Crystal record: CdSc4P4S (R3m)

This crystal was built from CdIn4P4S (R3m; itself a constructed crystal) by replacing In by Sc.

r2SCAN: meta-GGA DFT (our DFT code), gave the structure
HSE06: hybrid DFT (VASP), at the r2SCAN geometry
PBEsol: plane-wave DFT (our DFT code), relaxed for itself

Computing times, on virtual CPUs of a shared AMD EPYC server
Method | k-points | One run
r2SCAN (our DFT code) | 7×7×7 | 1.8 min on 1 CPU
PBEsol (our DFT code) | 7×7×7 | 61 s on 1 CPU
TASK (VASP) | 7×7×7 | not given
PBE0 (our DFT code) | 4×4×4 | 98 s on 2 CPUs
HSE06 (VASP) | 4×4×4 | not given
One run is the wall time to compute the 10-atom cell from scratch, at fixed geometry with those k-points, plus any analysis of its bands, orbitals and charges, which differs between methods. Semilocal runs correct the energies, forces and stresses of PBE0 (our DFT code) for a coarse k-mesh, and a single run's time leaves them out.

The formation energy's elemental references include orthorhombic P and the S8 molecule.

The crystal is trigonal (R3m). Its primitive cell in fractional coordinates:
a, b, c = 4.183, 4.183, 17.232 Å; α, β, γ = 96.97°, 96.97°, 60°
P 0.9509 0.9509 0.8527
P 0.7508 0.7508 0.2523
P 0.5511 0.5511 0.6534
P 0.151 0.151 0.4529
S 0.353 0.353 0.059
Cd 0.9999 0.9999 0.9996
Sc 0.8011 0.8011 0.4034
Sc 0.6015 0.6015 0.8046
Sc 0.401 0.401 0.203
Sc 0.2013 0.2013 0.604

Cd has 1 P at 2.51 and 3 S at 2.62 Å.

Property | r2SCAN | HSE06 | PBEsol
Band gap (eV) | 1.73 | 2.27 | 1.31
Formation energy (eV/atom) | −1.124 | n/a | −0.884
Volume per atom (Å³) | 25.85 | n/a | 25.14
Mean static permittivity | n/a | n/a | 12.5
Bulk modulus (GPa) | n/a | n/a | 65
Harmonic-mean electron mass (m_e) | 3.550 | n/a | 2.896

In r2SCAN the gap is direct; the valence edge is mainly P p and Sc d; the conduction edge is mainly Sc d. PBE0 typically makes a semiconductor's gap 0.5 eV too wide. The hybrid PBE0 in our DFT code disagrees on the band gap, giving 2.95 eV. mBJ in the program VASP has no result, as it failed a test of convergence.

At 0 K, r2SCAN finds no imaginary vibration at the zone centre.